Relaxed structures: BN on MgAl2S4

In the stack, the two sheets are strained by up to about 3% to share a cell.

The stack (Al8B9Mg4N9S16), relaxed in r2SCAN+rVV10:
46
Lattice="7.43 0 0 -3.715 6.4346 0 0 0 26.5642" pbc="T T F"
S 0 0 7.014
S 3.715 0 7.014
S -1.858 3.217 7.014
S 1.858 3.217 7.014
Al 0 2.145 7.955
Al 3.715 2.145 7.955
Al -1.857 5.362 7.955
Al 1.858 5.362 7.955
S 0 2.145 10.114
S 3.715 2.145 10.114
S -1.857 5.362 10.114
S 1.858 5.362 10.114
Mg 0 0 11.489
Mg 3.715 0 11.489
Mg -1.858 3.217 11.49
Mg 1.857 3.217 11.489
S 1.857 1.072 12.877
S 5.572 1.072 12.878
S 0 4.29 12.878
S 3.715 4.29 12.878
Al 1.858 1.072 15.038
Al 5.572 1.073 15.039
Al 0 4.289 15.039
Al 3.715 4.289 15.039
S 0.001 0 15.984
S 3.715 0.001 15.984
S -1.858 3.217 15.984
S 1.858 3.217 15.984
B 0.31 0.17 19.56
B 2.787 0.17 19.562
B 5.263 0.169 19.565
N 0.31 1.6 19.561
N 2.787 1.6 19.559
N 5.263 1.6 19.56
B -0.928 2.315 19.561
B 1.548 2.316 19.562
B 4.025 2.315 19.559
N -0.928 3.745 19.567
N 1.548 3.745 19.571
N 4.025 3.745 19.559
B -2.166 4.46 19.561
B 0.31 4.46 19.569
B 2.786 4.46 19.565
N -2.166 5.89 19.561
N 0.31 5.89 19.572
N 2.786 5.889 19.567
